Relaxed structures from a DFT study of these cases:
- a Ge dangling bond (backed by two Ge and one O) with added H near the interface of Al2O3 on Ge(001)
- a Ge dangling bond (backed by two Ge and one O) near the interface of Al2O3 on Ge(001)

They can include metastable forms and reference structures, such as a clean host or a free molecule. Learned potentials proposed many of the starting structures, and made any amorphous part.

A periodic cell (Al52Ge96H5O90, net moment 1 μB), relaxed in r2SCAN:
243
Lattice="11.3521 0 0 0 11.3521 0 0.9681 0.4424 29.8057" pbc="T T T"
O 8.513 8.759 0.072
Ge 5 10.601 0.383
Ge 2.051 1.973 0.509
Ge 4.391 4.244 0.471
Ge 7.47 1.438 0.668
Ge 10.579 4.9 0.706
Ge 1.062 6.56 0.794
Ge 7.449 7.459 0.822
Ge 9.868 9.722 0.867
Ge 3.35 0.342 1.876
Ge 5.97 2.95 1.903
Ge 0.281 3.056 1.891
Ge 3.067 5.764 1.929
Ge 5.798 8.819 1.932
Ge 8.841 5.87 2.089
Ge 0.228 8.487 2.063
Ge 8.757 0.081 2.173
Ge 1.746 10.145 3.197
Ge 4.456 7.274 3.311
Ge 10.269 1.577 3.365
Ge 1.744 4.34 3.434
Ge 7.331 4.427 3.357
Ge 4.627 1.618 3.488
Ge 7.292 10.019 3.501
Ge 10.174 7.25 3.613
Ge 0.351 0.159 4.75
Ge 3.071 8.703 4.738
Ge 8.79 2.993 4.769
Ge 5.924 5.875 4.764
Ge 5.968 0.148 4.897
Ge 3.152 2.991 4.866
Ge 0.306 5.767 4.859
Ge 8.723 8.666 4.928
Ge 1.72 1.573 6.237
Ge 10.208 4.379 6.242
Ge 4.549 4.452 6.243
Ge 1.697 7.267 6.223
Ge 4.507 10.058 6.228
Ge 10.199 10.135 6.191
Ge 7.404 1.583 6.261
Ge 7.331 7.217 6.295
Ge 3.153 0.182 7.621
Ge 11.539 8.646 7.579
Ge 8.827 0.175 7.677
Ge 0.271 2.97 7.658
Ge 5.966 3.008 7.654
Ge 3.116 5.845 7.662
Ge 8.801 5.799 7.665
Ge 5.93 8.673 7.682
Ge 1.443 10.318 8.815
Ge 4.56 1.565 9.096
Ge 10.205 1.604 9.113
Ge 1.699 4.399 9.078
Ge 7.42 4.369 9.089
Ge 4.597 7.18 9.087
Ge 10.202 7.232 9.106
Ge 7.389 10.085 9.083
H 2.333 9.269 9.756
Ge 6.013 0.169 10.53
Ge 11.609 0.203 10.501
Ge 3.091 2.945 10.503
Ge 8.79 2.976 10.536
Ge 6.022 5.788 10.465
Ge 11.65 5.811 10.53
Ge 8.774 8.646 10.523
Ge 3.333 8.392 10.742
Ge 4.569 4.382 11.822
Ge 10.255 4.345 11.95
Ge 4.569 10.096 11.926
Ge 10.23 10.098 11.875
Ge 1.696 1.523 11.997
Ge 7.441 1.555 12.02
Ge 7.355 7.206 11.957
Ge 1.687 7.188 12.053
Ge 5.939 3.029 13.311
Ge 3.19 5.723 13.305
Ge 8.833 5.772 13.323
Ge 5.903 8.66 13.338
Ge 11.633 8.764 13.357
Ge 3.132 11.421 13.4
Ge 8.966 11.506 13.417
Ge 11.554 2.853 13.456
Ge 7.392 10.078 14.625
Ge 4.66 1.475 14.728
Ge 1.808 4.267 14.673
Ge 10.204 7.291 14.684
Ge 7.453 4.319 14.773
Ge 4.48 7.199 14.768
Ge 1.639 10.146 14.932
Ge 10.129 1.622 15.157
Ge 11.771 5.86 15.832
Ge 6.464 0.481 15.983
Ge 6.27 6.054 15.993
Ge 8.585 8.56 16.044
Ge 3.114 2.752 16.121
Ge 2.776 8.348 16.16
Ge 7.926 2.473 16.377
Ge 0.566 0.431 16.581
O 7.481 7.227 16.682
O 1.492 7.047 16.829
H 11.031 5.188 17.002
O 1.779 1.878 17.119
O 6.377 3.134 17.376
O 9.119 9.484 17.398
H 5.953 11.515 17.377
O 3.58 9.124 17.469
O 3.587 3.534 17.652
O 5.778 5.843 17.72
O 8.704 2.318 18.059
O 11.701 10.982 18.092
O 6.479 9.145 18.194
Al 5.246 4.218 18.397
Al 6.6 7.341 18.548
Al 1.842 3.134 18.579
Al 0.99 6.746 18.592
Al 4.785 9.171 18.688
O 1.687 5.077 18.812
Al 7.048 2.405 18.981
O 11.409 3.049 18.983
Al 8.35 9.361 18.997
O 5.774 1.272 19.219
O 1.27 8.314 19.197
O 10.749 6.197 19.333
O 8.137 7.566 19.398
Al 11.694 9.766 19.392
Al 9.865 2.211 19.537
O 5.057 7.671 19.575
O 6.607 3.948 19.73
O 4.364 4.769 19.828
O 10.06 9.154 19.85
O 4.454 10.389 19.925
Al 11.198 4.569 20.037
O 7.702 10.649 20.048
O 2.492 3.001 20.229
Al 6.019 11.288 20.22
O 8.104 1.88 20.349
Al 2.708 4.916 20.337
Al 9.784 7.423 20.332
O 10.259 0.687 20.554
O 9.765 3.73 20.684
O 1.355 10.69 20.698
Al 5.622 4.419 21.137
O 2.956 6.565 21.087
Al 3.094 10.47 21.087
O 1.058 4.957 21.287
Al 4.525 7.49 21.266
Al 8.542 11.657 21.352
Al 8.403 3.112 21.609
Al 11.614 0.434 21.653
O 5.652 6.118 21.699
O 11.167 7.371 21.723
O 8.775 6.962 21.819
Al 2.721 2.381 21.875
Al 1.397 6.607 21.929
O 3.446 0.646 22.018
O 3.51 8.984 22
O 6.262 11.519 21.994
O 4.567 3.29 22.063
O 6.243 8.507 22.108
O 0.961 1.889 22.324
O 7.259 4.205 22.341
Al 7.071 6.972 22.282
O 8.811 1.663 22.577
O 8.497 10.331 22.678
Al 4.905 0.597 23.065
Al 10.036 7.096 23.057
Al 6.757 9.862 23.112
O 11.262 10.883 23.155
O 2.573 3.245 23.497
O 1.72 6.699 23.592
Al 4.294 3.455 23.812
Al 3.847 9.062 23.756
O 5.107 10.372 23.869
Al 0.892 2.688 24.05
O 7.391 6.434 23.953
Al 9.752 10.243 23.977
Al 7.11 4.578 24.101
O 10.38 5.778 24.23
O 9.998 8.448 24.18
O 4.826 1.825 24.317
Al 8.86 1.828 24.29
O 10.288 2.888 24.433
O 4.438 7.593 24.376
O 5.303 4.767 24.523
O 7.368 2.756 24.581
O 2.581 10.013 24.633
Al 1.04 10.908 24.557
Al 12.128 5.916 24.724
O 7.138 9.114 24.837
O 9.019 11.562 25.003
O 1.312 1.227 25.054
O 0.872 4.232 25.182
Al 9.93 4.396 25.394
Al 4.903 6.338 25.43
Al 7.646 7.462 25.372
O 11.211 10.062 25.585
O 8.152 4.71 25.677
Al 10.719 8.251 25.942
Al 5.169 1.468 26.059
O 12.015 6.972 26.141
O 6.573 11.729 26.187
Al 7.298 3.24 26.338
Al 6.419 9.97 26.272
O 9.046 7.633 26.413
Al 3.24 10.14 26.358
O 3.719 0.571 26.456
O 6.339 6.881 26.466
O 2.764 3.088 26.652
O 3.769 5.874 26.709
Al 8.388 11.674 26.744
Al 2.12 1.433 26.758
O 5.647 2.981 26.825
O 8.503 2.145 26.928
Al 0.912 3.833 26.958
O 10.45 4.052 27.05
O 2.757 8.501 26.951
O 4.876 9.594 26.955
O 1.691 10.963 27.225
Al 2.145 6.827 27.261
O 7.911 9.955 27.329
Al 11.261 10.569 27.437
O 11.936 2.161 27.491
Al 3.471 4.341 27.601
O 9.98 11.739 27.584
O 10.714 8.901 27.66
Al 10.139 2.273 27.768
O 1.78 5.081 27.864
Al 8.982 8.662 27.947
Al 6.396 6.822 28.272
Al 3.884 8.611 28.423
H 5.517 10.585 28.828
O 6.239 5.185 28.864
O 8.002 7.452 28.897
O 2.613 1.357 28.983
O 2.547 7.328 28.96
Al 2.135 11.036 28.993
H 10.957 5.077 29.14
O 5.25 7.789 29.066
O 11.769 10.797 29.304
O 9.617 2.61 29.434
O 3.956 3.775 29.355
O 3.299 9.915 29.451
O 7.316 0.764 29.637

A periodic cell (Al52Ge96H5O90, charge -1), relaxed in r2SCAN:
243
Lattice="11.3521 0 0 0 11.3521 0 0.9681 0.4424 29.8057" pbc="T T T"
O 8.519 8.744 0.071
Ge 5.017 10.579 0.422
Ge 2.052 1.956 0.523
Ge 4.394 4.229 0.481
Ge 7.47 1.424 0.686
Ge 10.594 4.888 0.741
Ge 1.078 6.547 0.82
Ge 7.459 7.443 0.835
Ge 9.876 9.706 0.875
Ge 3.352 0.324 1.895
Ge 5.969 2.937 1.919
Ge 0.292 3.041 1.925
Ge 3.076 5.732 1.96
Ge 5.831 8.806 1.975
Ge 8.848 5.858 2.112
Ge 0.239 8.479 2.079
Ge 8.781 0.073 2.18
Ge 1.728 10.152 3.227
Ge 4.465 7.254 3.323
Ge 10.285 1.556 3.397
Ge 7.332 4.414 3.373
Ge 4.611 1.624 3.508
Ge 1.765 4.3 3.478
Ge 7.344 10.009 3.53
Ge 10.187 7.24 3.631
Ge 3.065 8.684 4.729
Ge 0.406 0.207 4.818
Ge 8.797 2.981 4.786
Ge 5.936 5.863 4.785
Ge 5.984 0.149 4.878
Ge 0.314 5.75 4.874
Ge 3.1 2.901 4.953
Ge 8.765 8.652 4.982
Ge 4.539 4.425 6.228
Ge 1.701 7.251 6.24
Ge 4.56 10.009 6.162
Ge 10.259 10.132 6.226
Ge 7.412 1.566 6.277
Ge 10.227 4.352 6.262
Ge 7.356 7.189 6.325
Ge 1.863 1.379 6.457
Ge 0.316 2.922 7.621
Ge 8.847 0.16 7.692
Ge 5.979 3.025 7.655
Ge 3.134 5.834 7.665
Ge 8.824 5.775 7.67
Ge 0.254 8.655 7.652
Ge 5.938 8.657 7.68
Ge 3.475 11.139 8.006
H 4.474 10.17 8.926
Ge 4.601 1.629 9.139
Ge 10.238 1.598 9.106
Ge 1.676 4.404 9.067
Ge 7.413 4.388 9.099
Ge 10.204 7.226 9.106
Ge 4.523 7.253 9.095
Ge 1.64 10.021 9.122
Ge 7.378 10.09 9.088
Ge 11.645 0.159 10.49
Ge 3.076 2.976 10.505
Ge 8.8 2.967 10.535
Ge 5.981 5.832 10.452
Ge 11.647 5.82 10.534
Ge 3.074 8.626 10.517
Ge 8.782 8.658 10.519
Ge 6.023 0.19 10.554
Ge 4.562 4.404 11.823
Ge 10.249 4.352 11.94
Ge 7.345 7.219 11.943
Ge 4.507 10.085 11.855
Ge 10.227 10.116 11.886
Ge 1.688 1.523 11.99
Ge 7.455 1.559 12.033
Ge 1.701 7.252 11.992
Ge 5.941 3.046 13.303
Ge 3.175 5.767 13.272
Ge 8.822 5.783 13.316
Ge 5.865 8.677 13.293
Ge 11.624 8.762 13.35
Ge 11.553 2.864 13.448
Ge 3.143 11.434 13.385
Ge 8.961 11.511 13.431
Ge 1.798 4.304 14.647
Ge 7.351 10.091 14.603
Ge 4.651 1.499 14.717
Ge 10.185 7.309 14.68
Ge 7.45 4.329 14.775
Ge 4.475 7.214 14.752
Ge 1.641 10.158 14.912
Ge 10.134 1.622 15.152
Ge 11.76 5.884 15.825
Ge 6.45 0.501 15.974
Ge 6.257 6.062 15.986
Ge 8.555 8.579 16.028
Ge 3.109 2.788 16.102
Ge 2.779 8.366 16.15
Ge 7.945 2.474 16.366
Ge 0.573 0.433 16.568
O 7.461 7.242 16.685
O 1.491 7.062 16.826
H 11.039 5.2 17.002
O 1.779 1.898 17.1
O 6.379 3.138 17.382
O 9.104 9.496 17.385
H 5.944 11.522 17.366
O 3.577 9.125 17.476
O 3.584 3.546 17.65
O 5.772 5.848 17.72
O 8.708 2.323 18.061
O 11.714 10.991 18.09
O 6.478 9.157 18.202
Al 5.25 4.221 18.392
Al 6.602 7.346 18.536
Al 1.848 3.136 18.569
Al 0.99 6.753 18.582
Al 4.784 9.175 18.689
O 1.686 5.083 18.814
Al 7.051 2.412 18.977
O 11.416 3.051 18.983
Al 8.347 9.368 18.988
O 5.774 1.285 19.237
O 1.27 8.314 19.205
O 10.75 6.201 19.332
O 8.138 7.572 19.393
Al 11.699 9.772 19.385
Al 9.869 2.213 19.533
O 5.06 7.675 19.576
O 6.616 3.955 19.734
O 4.368 4.767 19.83
O 10.062 9.159 19.84
O 4.457 10.392 19.93
Al 11.204 4.572 20.03
O 7.707 10.652 20.05
O 2.494 3.002 20.227
Al 6.023 11.292 20.221
O 8.109 1.882 20.349
Al 2.71 4.918 20.334
Al 9.785 7.429 20.326
O 10.264 0.69 20.556
O 9.771 3.733 20.682
O 1.359 10.691 20.7
Al 5.625 4.419 21.136
O 2.96 6.566 21.088
Al 3.097 10.47 21.091
O 1.061 4.959 21.287
Al 4.529 7.491 21.265
Al 8.546 11.66 21.352
Al 8.408 3.115 21.606
Al 11.619 0.435 21.655
O 5.654 6.118 21.701
O 11.169 7.375 21.721
O 8.777 6.964 21.815
Al 2.725 2.384 21.874
Al 1.398 6.609 21.926
O 3.45 0.647 22.02
O 3.512 8.984 22.006
O 6.267 11.518 21.998
O 4.574 3.289 22.067
O 6.247 8.506 22.11
O 0.967 1.89 22.326
O 7.266 4.207 22.343
Al 7.075 6.97 22.282
O 8.815 1.665 22.578
O 8.503 10.33 22.679
Al 4.909 0.594 23.067
Al 10.038 7.095 23.055
Al 6.763 9.861 23.114
O 11.27 10.884 23.159
O 2.578 3.245 23.499
O 1.719 6.699 23.59
Al 4.3 3.452 23.816
Al 3.851 9.059 23.763
O 5.11 10.368 23.868
O 7.398 6.433 23.953
Al 9.759 10.241 23.979
Al 0.9 2.685 24.055
Al 7.113 4.578 24.102
O 10.383 5.775 24.228
O 10.001 8.446 24.179
O 4.829 1.82 24.32
Al 8.863 1.826 24.292
O 10.293 2.886 24.432
O 4.438 7.587 24.381
O 5.307 4.766 24.527
O 7.371 2.755 24.577
O 2.584 10.01 24.64
Al 1.045 10.908 24.567
Al 12.13 5.916 24.726
O 7.14 9.11 24.838
O 9.022 11.558 25.001
O 1.319 1.228 25.06
O 0.875 4.231 25.183
Al 9.934 4.393 25.394
Al 4.901 6.334 25.441
Al 7.647 7.457 25.376
O 11.21 10.06 25.586
O 8.156 4.707 25.676
Al 10.717 8.248 25.945
Al 5.174 1.459 26.064
O 12.015 6.97 26.142
O 6.578 11.72 26.186
Al 7.303 3.235 26.336
Al 6.423 9.961 26.278
O 9.048 7.628 26.416
Al 3.241 10.135 26.369
O 3.722 0.568 26.463
O 6.342 6.872 26.468
O 2.763 3.089 26.663
O 3.765 5.869 26.716
Al 8.392 11.666 26.744
Al 2.125 1.433 26.779
O 5.657 2.97 26.823
O 8.512 2.138 26.914
O 4.876 9.583 26.945
Al 0.909 3.831 26.962
O 10.449 4.05 27.049
O 2.751 8.496 26.962
O 1.691 10.961 27.227
Al 2.139 6.825 27.276
O 7.917 9.947 27.328
Al 11.264 10.562 27.447
O 11.932 2.16 27.493
Al 3.46 4.343 27.622
O 9.982 11.733 27.585
O 10.716 8.894 27.659
Al 10.137 2.268 27.775
O 1.77 5.082 27.867
Al 8.986 8.654 27.962
Al 6.399 6.811 28.279
Al 3.88 8.599 28.434
O 6.231 5.174 28.863
O 8.004 7.44 28.902
H 5.545 10.533 28.874
O 2.606 1.355 28.98
O 2.552 7.314 28.975
Al 2.134 11.032 29.001
O 5.254 7.784 29.06
H 10.978 5.072 29.172
O 11.771 10.783 29.303
O 9.601 2.6 29.431
O 3.951 3.766 29.361
O 3.302 9.913 29.444
O 7.318 0.749 29.65

A periodic cell (Al52Ge96H5O90, charge +1), relaxed in r2SCAN:
243
Lattice="11.3521 0 0 0 11.3521 0 0.9681 0.4424 29.8057" pbc="T T T"
O 8.514 8.761 0.082
Ge 5.011 10.584 0.392
Ge 2.062 1.973 0.503
Ge 4.401 4.233 0.467
Ge 7.481 1.429 0.673
Ge 10.587 4.883 0.702
Ge 1.066 6.546 0.793
Ge 7.45 7.456 0.812
Ge 9.872 9.72 0.861
Ge 3.363 0.35 1.863
Ge 5.975 2.94 1.906
Ge 0.29 3.042 1.894
Ge 3.076 5.75 1.928
Ge 0.237 8.482 2.05
Ge 5.82 8.811 1.953
Ge 8.833 5.855 2.068
Ge 8.769 0.073 2.181
Ge 1.74 10.175 3.157
Ge 4.459 7.262 3.308
Ge 10.274 1.573 3.37
Ge 1.77 4.308 3.435
Ge 7.331 4.422 3.357
Ge 4.637 1.603 3.493
Ge 7.321 10.009 3.522
Ge 10.162 7.246 3.586
Ge 3.104 8.772 4.681
Ge 0.354 0.155 4.758
Ge 8.793 2.986 4.772
Ge 0.264 5.708 4.811
Ge 5.935 5.879 4.772
Ge 5.984 0.137 4.904
Ge 3.149 2.941 4.896
Ge 8.758 8.659 4.96
Ge 1.459 7.48 5.983
Ge 4.619 4.373 6.228
Ge 4.518 10.068 6.249
Ge 10.223 10.142 6.234
Ge 1.731 1.516 6.282
Ge 7.43 1.56 6.268
Ge 10.202 4.359 6.266
Ge 7.35 7.205 6.302
H 2.545 6.672 6.955
Ge 3.143 0.113 7.698
Ge 8.834 0.168 7.699
Ge 0.274 2.938 7.665
Ge 6.009 2.964 7.682
Ge 8.801 5.785 7.681
Ge 5.945 8.658 7.673
Ge 11.571 8.707 7.691
Ge 3.367 5.597 7.921
Ge 4.572 1.541 9.11
Ge 10.244 1.556 9.138
Ge 7.423 4.367 9.111
Ge 10.202 7.212 9.115
Ge 1.718 10.057 9.087
Ge 7.389 10.074 9.096
Ge 1.665 4.335 9.15
Ge 4.609 7.271 9.175
Ge 3.107 2.905 10.547
Ge 6.034 5.808 10.514
Ge 3.095 8.64 10.519
Ge 8.788 8.645 10.536
Ge 11.682 11.481 10.509
Ge 6.015 0.157 10.551
Ge 8.816 2.957 10.55
Ge 11.647 5.821 10.56
Ge 4.568 4.386 11.838
Ge 4.518 10.078 11.883
Ge 10.231 10.109 11.892
Ge 1.691 1.498 12.029
Ge 7.442 1.557 12.027
Ge 10.256 4.341 11.965
Ge 7.378 7.216 11.989
Ge 1.704 7.266 11.991
Ge 5.939 3.032 13.323
Ge 3.183 5.774 13.268
Ge 8.846 5.775 13.349
Ge 5.874 8.667 13.316
Ge 11.625 8.763 13.361
Ge 3.149 11.418 13.414
Ge 8.958 11.513 13.426
Ge 11.561 2.859 13.467
Ge 1.811 4.306 14.645
Ge 7.363 10.089 14.611
Ge 4.658 1.482 14.743
Ge 10.207 7.304 14.705
Ge 7.451 4.326 14.782
Ge 4.474 7.211 14.765
Ge 1.636 10.15 14.93
Ge 10.124 1.636 15.16
Ge 11.775 5.871 15.842
Ge 6.459 0.485 15.997
Ge 6.263 6.062 15.993
Ge 8.562 8.575 16.038
Ge 3.114 2.786 16.11
Ge 2.769 8.356 16.164
Ge 7.912 2.484 16.388
Ge 0.564 0.447 16.574
O 7.475 7.234 16.671
O 1.502 7.049 16.833
H 11.045 5.175 17.003
O 1.769 1.911 17.087
O 6.369 3.14 17.373
O 9.1 9.509 17.381
H 5.958 11.535 17.399
O 3.584 9.135 17.46
O 3.583 3.551 17.645
O 5.775 5.852 17.718
O 8.698 2.327 18.057
O 11.707 11 18.084
O 6.473 9.15 18.188
Al 5.242 4.229 18.4
Al 1.834 3.148 18.576
Al 0.995 6.757 18.602
Al 6.593 7.349 18.555
Al 4.78 9.178 18.688
O 1.685 5.085 18.811
Al 7.042 2.41 18.986
O 11.404 3.058 18.978
Al 8.348 9.37 18.992
O 5.773 1.268 19.207
O 1.274 8.331 19.186
O 10.75 6.207 19.332
O 8.137 7.574 19.389
Al 11.694 9.78 19.387
Al 9.862 2.218 19.538
O 5.052 7.678 19.575
O 6.598 3.952 19.728
O 4.359 4.777 19.828
O 10.06 9.162 19.835
O 4.449 10.396 19.924
Al 11.192 4.577 20.038
O 7.698 10.652 20.047
O 2.487 3.005 20.224
Al 6.014 11.291 20.221
O 8.099 1.886 20.349
Al 2.704 4.921 20.34
Al 9.782 7.433 20.331
O 10.254 0.692 20.549
O 9.76 3.736 20.682
O 1.35 10.699 20.695
Al 5.617 4.424 21.139
O 2.949 6.573 21.084
Al 3.088 10.476 21.086
O 1.054 4.962 21.287
Al 4.52 7.496 21.267
Al 8.538 11.661 21.35
Al 8.401 3.117 21.61
Al 11.608 0.439 21.652
O 5.648 6.124 21.698
O 11.164 7.378 21.721
O 8.769 6.971 21.817
Al 2.713 2.386 21.872
Al 1.392 6.612 21.932
O 3.439 0.651 22.019
O 3.505 8.99 22
O 6.255 11.524 21.994
O 4.559 3.296 22.06
O 6.236 8.512 22.11
O 0.953 1.896 22.321
O 7.253 4.205 22.343
Al 7.066 6.978 22.283
O 8.809 1.667 22.575
O 8.49 10.336 22.678
Al 4.898 0.603 23.066
Al 10.031 7.101 23.056
Al 6.751 9.869 23.111
O 11.255 10.885 23.153
O 2.565 3.25 23.495
O 1.716 6.704 23.595
Al 4.286 3.462 23.809
Al 3.844 9.066 23.753
O 5.102 10.378 23.874
Al 0.885 2.691 24.046
O 7.387 6.437 23.954
Al 9.744 10.247 23.976
Al 7.107 4.58 24.103
O 10.376 5.783 24.234
O 9.994 8.453 24.18
O 4.82 1.833 24.316
Al 8.855 1.831 24.287
O 10.283 2.891 24.438
O 4.435 7.601 24.381
O 5.299 4.771 24.523
Al 1.036 10.905 24.55
O 7.365 2.756 24.589
O 2.576 10.01 24.635
Al 12.124 5.918 24.725
O 7.133 9.12 24.839
O 1.306 1.226 25.047
O 9.014 11.568 25.006
O 0.866 4.234 25.185
Al 9.928 4.4 25.399
Al 4.902 6.341 25.426
Al 7.642 7.468 25.37
O 11.209 10.064 25.586
O 8.149 4.713 25.683
Al 10.719 8.252 25.94
Al 5.161 1.476 26.057
O 12.016 6.971 26.147
O 6.565 11.737 26.193
Al 7.291 3.244 26.344
Al 6.412 9.977 26.27
O 9.043 7.635 26.411
Al 3.239 10.137 26.356
O 3.715 0.57 26.453
O 6.336 6.887 26.468
O 2.763 3.082 26.644
Al 2.114 1.429 26.739
O 3.774 5.874 26.709
Al 8.382 11.682 26.745
O 5.632 2.994 26.829
O 8.489 2.15 26.954
Al 0.915 3.831 26.958
O 2.759 8.499 26.961
O 4.875 9.599 26.974
O 10.45 4.05 27.058
O 1.689 10.962 27.226
Al 2.15 6.821 27.26
O 7.904 9.963 27.331
Al 11.257 10.572 27.429
O 11.938 2.159 27.493
Al 3.485 4.33 27.584
O 9.977 11.743 27.585
O 10.708 8.905 27.662
Al 10.139 2.274 27.769
O 1.791 5.073 27.868
Al 8.976 8.666 27.933
Al 6.391 6.825 28.27
Al 3.886 8.615 28.428
H 5.535 10.548 28.841
O 6.255 5.187 28.873
O 7.998 7.461 28.894
O 2.617 1.354 28.992
O 2.548 7.323 28.966
Al 2.135 11.034 28.989
H 10.968 5.051 29.137
O 5.245 7.782 29.082
O 11.768 10.801 29.306
O 9.633 2.602 29.449
O 3.964 3.772 29.357
O 3.294 9.913 29.467
O 7.321 0.752 29.657
